Relaxed surfaces of TaSc2C2Br (P63/mmc)

Miller indices refer to the conventional cell with roughly a = 3.3 Å, c = 18.2 Å. A slab's termination, or an adsorbate's site, needn't be the most stable one. Unless it was free, the lattice is the bulk crystal's, which may come from another functional.

A (0001) slab (4 Br, 8 C, 8 Sc and 4 Ta atoms), relaxed in r2SCAN:
24
Lattice="3.3293 0 0 0 5.7665 0 0 0 33.15" pbc="T T F"
Br 0 0.085 7.589
Sc 0 1.884 9.645
Sc 1.665 4.841 9.587
C 1.665 0.958 10.728
C 0 3.843 10.692
Ta 1.665 2.89 12.005
Ta 0 5.754 12.015
C 1.665 0.956 13.324
C 0 3.842 13.315
Sc 0 1.919 14.372
Sc 1.665 4.803 14.383
Br 0 0 16.572
Br 1.665 2.884 16.578
Sc 1.665 0.964 18.778
Sc 0 3.846 18.767
C 0 1.927 19.826
C 1.665 4.807 19.835
Ta 1.665 2.896 21.135
Ta 0 5.759 21.145
C 0 1.926 22.421
C 1.665 4.807 22.458
Sc 1.665 1 23.505
Sc 0 3.809 23.563
Br 1.665 2.798 25.561

A (10-12) slab (8 Br, 16 C, 16 Sc and 8 Ta atoms), relaxed in r2SCAN:
48
Lattice="3.3293 0 0 0 19.1393 0 0 0 25.8971" pbc="T T F"
Sc 0 1.244 7.763
Ta 0 12.872 7.858
C 1.665 11.425 8.017
Br 1.665 7.699 8.206
Sc 0 10.097 8.541
Br 0 17.791 8.474
C 1.665 13.968 8.809
C 1.665 1.8 8.974
Sc 0 5.418 9.132
C 1.665 4.238 9.774
Sc 0 14.764 9.992
Sc 1.665 0.075 10.335
Ta 0 2.688 10.324
Ta 1.665 12.137 10.258
C 0 10.59 10.727
Sc 1.665 9.311 11.285
Br 0 6.989 11.438
Br 1.665 16.574 11.477
C 0 0.811 11.633
C 0 13.132 11.554
Sc 1.665 4.659 11.927
C 0 3.34 12.49
Sc 1.665 13.847 12.784
Ta 1.665 1.779 12.944
Ta 0 11.28 12.953
Sc 0 18.351 13.114
C 1.665 9.718 13.407
Sc 0 8.399 13.97
C 1.665 12.248 14.264
C 1.665 19.066 14.343
Br 0 15.624 14.42
Br 1.665 6.069 14.459
Sc 0 3.748 14.612
C 1.665 2.468 15.17
Ta 0 0.921 15.639
Ta 1.665 10.371 15.573
Sc 0 12.983 15.562
Sc 1.665 17.433 15.905
C 0 8.821 16.123
Sc 1.665 7.641 16.765
C 0 11.258 16.924
C 0 18.229 17.088
Sc 1.665 2.961 17.356
Br 1.665 14.406 17.423
Br 0 5.359 17.691
C 0 1.633 17.88
Ta 1.665 0.186 18.04
Sc 1.665 11.815 18.134

A (10-10) slab (8 Br, 16 C, 16 Sc and 8 Ta atoms), relaxed in r2SCAN:
48
Lattice="3.3293 0 0 0 18.25 0 0 0 29.3162" pbc="T T F"
Ta 0 13.687 7.885
C 1.665 12.347 8.465
C 1.665 15.028 8.465
Sc 0 11.226 9.36
Sc 0 16.149 9.36
Br 1.665 0.294 9.826
Br 1.665 8.831 9.826
Ta 1.665 13.687 10.374
C 0 12.348 11.304
C 0 15.027 11.304
Sc 0 2.288 11.365
Sc 0 6.837 11.365
Sc 1.665 11.293 12.222
Sc 1.665 16.082 12.222
C 1.665 3.252 12.321
C 1.665 5.873 12.321
Br 0 0.041 13.09
Br 0 9.084 13.09
Ta 0 13.687 13.194
Ta 0 4.562 13.313
C 1.665 12.357 14.126
C 1.665 15.018 14.126
Sc 1.665 2.158 14.241
Sc 1.665 6.967 14.241
Sc 0 11.283 15.075
Sc 0 16.092 15.075
C 0 3.232 15.19
C 0 5.893 15.19
Ta 1.665 13.687 16.003
Ta 1.665 4.562 16.123
Br 1.665 9.166 16.226
Br 1.665 18.209 16.226
C 0 12.377 16.995
C 0 14.998 16.995
Sc 0 2.168 17.094
Sc 0 6.957 17.094
C 1.665 3.223 18.012
C 1.665 5.902 18.012
Sc 1.665 11.413 17.951
Sc 1.665 15.962 17.951
Ta 0 4.562 18.942
Br 0 9.419 19.49
Br 0 17.956 19.49
Sc 1.665 2.101 19.956
Sc 1.665 7.024 19.956
C 0 3.222 20.852
C 0 5.903 20.852
Ta 1.665 4.562 21.431

A (10-13) slab (8 Br, 16 C, 16 Sc and 8 Ta atoms), relaxed in r2SCAN with the first 23 atoms held:
48
Lattice="3.3293 0 0 1.6646 20.196 0 0 0 26.9137" pbc="T T F"
C 1.665 0.882 11.376
Ta 3.329 12.369 11.503
Sc 1.665 14.918 11.647
C 1.665 10.774 11.811
Sc 3.329 4.614 12.082
Br 1.665 7.011 12.154
Sc 3.329 9.408 12.227
C 1.665 3.248 12.498
Sc 3.329 19.3 12.661
Ta 3.329 1.653 12.806
C 1.665 13.14 12.932
Br 3.329 16.491 13.457
C 1.665 19.843 13.982
Ta 1.665 11.134 14.108
Sc 3.329 13.683 14.253
C 3.329 9.539 14.416
Sc 1.665 3.379 14.687
Br 3.329 5.776 14.76
Sc 1.665 8.173 14.832
C 3.329 2.013 15.103
Sc 1.665 18.065 15.266
Ta 1.665 0.418 15.411
C 3.329 11.905 15.537
Sc 1.665 1.753 7.577
Br 3.329 19.38 7.908
C 3.329 2.177 8.848
Br 3.329 8.202 8.981
C 3.329 11.926 9.197
Ta 1.665 13.386 9.229
Sc 1.665 5.809 9.538
Sc 1.665 10.544 9.582
C 3.329 4.526 9.916
Sc 3.329 0.261 9.998
Ta 1.665 2.891 10.272
C 3.329 14.329 10.324
Br 1.665 17.877 10.818
Br 1.665 15.09 16.218
C 3.329 18.651 16.592
Ta 3.329 9.901 16.656
Sc 1.665 12.508 16.852
C 1.665 8.288 17.013
Sc 3.329 2.243 17.331
Sc 3.329 6.988 17.372
C 1.665 0.862 17.719
Ta 1.665 19.597 17.686
Br 1.665 4.601 17.943
C 1.665 10.654 18.089
Sc 3.329 11.139 19.343

A (20-23) slab (16 Br, 32 C, 32 Sc and 16 Ta atoms), relaxed in r2SCAN with the first 39 atoms held:
96
Lattice="3.3293 0 0 1.6646 37.5108 0 0 0 28.2263" pbc="T T F"
C 3.329 23.028 11.726
Br 3.329 7.549 12.009
C 1.665 29.581 12.292
Sc 1.665 5.19 12.438
Ta 1.665 21.533 12.36
C 3.329 1.393 12.525
Sc 1.665 14.512 12.671
Sc 3.329 19.009 12.749
Br 3.329 35.516 12.71
C 1.665 32.129 12.895
Sc 3.329 28.332 12.983
C 3.329 3.94 13.129
Ta 3.329 11.989 13.061
Br 1.665 25.972 13.412
C 1.665 10.493 13.694
Ta 1.665 2.445 13.762
Sc 3.329 23.613 13.84
C 1.665 19.816 13.928
Br 3.329 16.428 14.113
Sc 3.329 32.935 14.074
Sc 1.665 37.432 14.152
C 1.665 13.041 14.298
Sc 3.329 9.244 14.386
C 1.665 22.363 14.532
Ta 1.665 30.412 14.464
Br 1.665 6.884 14.815
C 3.329 28.916 15.097
Sc 3.329 4.525 15.243
Ta 3.329 20.868 15.165
C 1.665 0.728 15.331
Sc 3.329 13.847 15.477
Br 1.665 34.851 15.516
Sc 1.665 18.345 15.555
C 3.329 31.464 15.701
Sc 1.665 27.667 15.789
C 1.665 3.276 15.935
Ta 1.665 11.324 15.867
Br 3.329 25.307 16.217
C 3.329 9.829 16.5
Ta 3.329 13.109 7.873
Br 3.329 19.236 7.901
C 1.665 11.681 8.161
Sc 3.329 1.432 8.623
Br 1.665 8.002 8.65
C 1.665 14.285 8.724
Sc 3.329 10.405 8.797
Ta 1.665 31.597 9.245
C 3.329 30.165 9.523
Br 1.665 36.43 9.591
Sc 3.329 5.795 9.68
C 1.665 2.107 9.775
Sc 3.329 15.175 9.837
Sc 1.665 19.849 9.893
Br 3.329 26.453 10.063
C 3.329 32.766 10.108
Sc 1.665 28.887 10.162
C 1.665 4.625 10.334
Ta 1.665 12.585 10.319
C 3.329 11.082 10.935
Ta 3.329 3.12 11.024
Br 1.665 17.224 10.996
Sc 1.665 24.245 11.122
C 3.329 20.51 11.164
Sc 1.665 33.659 11.225
Sc 1.665 0.525 11.31
C 3.329 13.698 11.521
Sc 1.665 9.856 11.613
Ta 3.329 31.056 11.695
Ta 3.329 1.801 16.531
Sc 1.665 23.003 16.606
C 3.329 19.164 16.706
Sc 1.665 32.331 16.916
Sc 3.329 36.709 17.001
Sc 1.665 8.631 17.148
C 3.329 12.344 17.097
Ta 3.329 29.737 17.203
Br 1.665 15.603 17.302
C 3.329 21.777 17.294
Ta 1.665 20.279 17.906
C 1.665 28.232 17.892
C 3.329 0.091 18.118
Sc 1.665 3.97 18.064
Br 3.329 6.403 18.156
Sc 1.665 12.919 18.311
Sc 3.329 17.702 18.388
Sc 3.329 27.059 18.545
C 1.665 30.75 18.452
Br 3.329 33.938 18.635
C 3.329 2.692 18.704
Ta 1.665 1.26 18.981
Sc 3.329 22.46 19.427
C 1.665 18.578 19.511
Br 1.665 24.867 19.59
Sc 3.329 31.426 19.603
C 1.665 21.183 20.066
Ta 3.329 19.756 20.361

A (10-11) slab (8 Br, 16 C, 16 Sc and 8 Ta atoms), relaxed in r2SCAN with the first 19 atoms held:
48
Lattice="3.3293 0 0 1.6646 18.4763 0 0 0 27.7156" pbc="T T F"
Ta 3.329 3.607 11.722
Sc 1.665 10.433 11.827
Sc 1.665 1.12 12.302
Br 3.329 8.113 12.434
Sc 1.665 15.106 12.566
Sc 1.665 5.793 13.04
Ta 3.329 12.62 13.146
C 3.329 2.014 13.416
C 3.329 4.6 13.825
C 1.665 11.177 13.891
Br 3.329 17.127 13.858
C 1.665 13.763 14.299
Ta 1.665 3.157 14.57
Sc 3.329 9.983 14.675
Sc 3.329 0.67 15.15
Br 1.665 7.663 15.282
Sc 3.329 14.657 15.414
Sc 3.329 5.343 15.888
Ta 1.665 12.17 15.994
Ta 3.329 13.381 7.864
C 1.665 11.978 8.258
C 1.665 14.615 8.633
Sc 3.329 10.752 8.987
Br 1.665 8.332 9.051
Sc 3.329 1.841 9.403
Sc 3.329 15.564 9.694
Sc 3.329 6.205 10.234
Ta 1.665 13.034 10.35
C 1.665 2.503 10.575
Br 1.665 17.727 10.623
C 1.665 5.07 10.966
C 3.329 11.59 11.066
C 3.329 14.218 11.475
C 1.665 1.555 16.24
C 1.665 4.187 16.645
C 3.329 10.704 16.76
Br 1.665 16.553 17.021
C 3.329 13.274 17.106
Ta 3.329 2.739 17.366
Sc 1.665 9.549 17.444
Sc 1.665 0.196 18.026
Sc 1.665 14.028 18.326
Sc 1.665 5.023 18.727
Br 3.329 7.436 18.666
C 3.329 1.16 19.074
C 3.329 3.797 19.454
Ta 1.665 2.392 19.842
Br 3.329 14.793 20.264

A (11-24) slab (14 Br, 28 C, 28 Sc and 14 Ta atoms), relaxed in r2SCAN:
84
Lattice="5.7665 0 0 0 19.4267 0 0 0 25.9044" pbc="T T F"
Sc 2.043 2.451 7.434
Sc 3.723 12.165 7.434
Br 2.903 9.506 7.662
Br 2.864 19.219 7.662
C 3.916 2.985 8.026
C 1.851 12.698 8.026
Ta 5.456 4.235 8.565
Ta 0.311 13.948 8.565
Sc 2.003 6.361 8.849
Sc 3.763 16.074 8.849
Sc 4.768 1.389 9.027
C 3.881 5.549 9.011
Sc 0.999 11.102 9.027
C 1.886 15.262 9.011
C 0.932 2.51 9.36
C 4.835 12.223 9.36
Br 5.758 8.591 9.53
Br 0.009 18.305 9.53
Ta 2.883 3.736 9.961
Ta 2.884 13.45 9.961
C 0.962 5.023 10.318
C 4.805 14.736 10.318
Sc 1.89 0.914 10.503
Sc 3.877 10.628 10.503
Sc 4.824 6.052 10.774
Sc 0.942 15.766 10.774
C 3.814 1.914 10.957
C 1.952 11.627 10.957
Br 2.861 8.061 11.267
Br 2.905 17.775 11.267
Ta 5.758 3.167 11.398
Ta 0.009 12.88 11.398
C 3.83 4.394 11.915
C 1.937 14.107 11.915
Sc 4.805 0.34 12.078
Sc 0.962 10.053 12.078
Sc 1.911 5.395 12.272
Sc 3.855 15.109 12.272
C 0.948 1.342 12.465
C 4.819 11.056 12.465
Ta 2.856 2.574 12.952
Br 0 7.431 12.952
Ta 2.911 12.288 12.952
Br 0 17.144 12.952
C 0.948 3.806 13.439
C 4.819 13.52 13.439
Sc 3.855 9.467 13.632
Sc 1.911 19.18 13.632
Sc 4.805 4.809 13.827
Sc 0.962 14.523 13.827
C 3.83 0.755 13.99
C 1.937 10.468 13.99
Ta 5.758 1.982 14.507
Ta 0.009 11.695 14.507
Br 2.905 6.801 14.637
Br 2.861 16.514 14.637
C 3.814 3.235 14.948
C 1.952 12.948 14.948
Sc 0.942 8.81 15.13
Sc 4.824 18.523 15.13
Sc 1.89 4.234 15.401
Sc 3.877 13.948 15.401
C 0.962 0.126 15.586
C 4.805 9.839 15.586
Ta 2.883 1.413 15.943
Ta 2.884 11.126 15.943
Br 0.009 6.271 16.374
Br 5.758 15.984 16.374
C 0.932 2.639 16.544
C 4.835 12.353 16.544
Sc 4.768 3.76 16.877
C 1.886 9.313 16.893
Sc 0.999 13.474 16.877
C 3.881 19.027 16.893
Sc 3.763 8.501 17.055
Sc 2.003 18.215 17.055
Ta 5.456 0.914 17.339
Ta 0.311 10.627 17.339
C 3.916 2.164 17.879
C 1.851 11.878 17.879
Br 2.864 5.356 18.242
Br 2.903 15.07 18.242
Sc 2.043 2.698 18.47
Sc 3.723 12.411 18.47
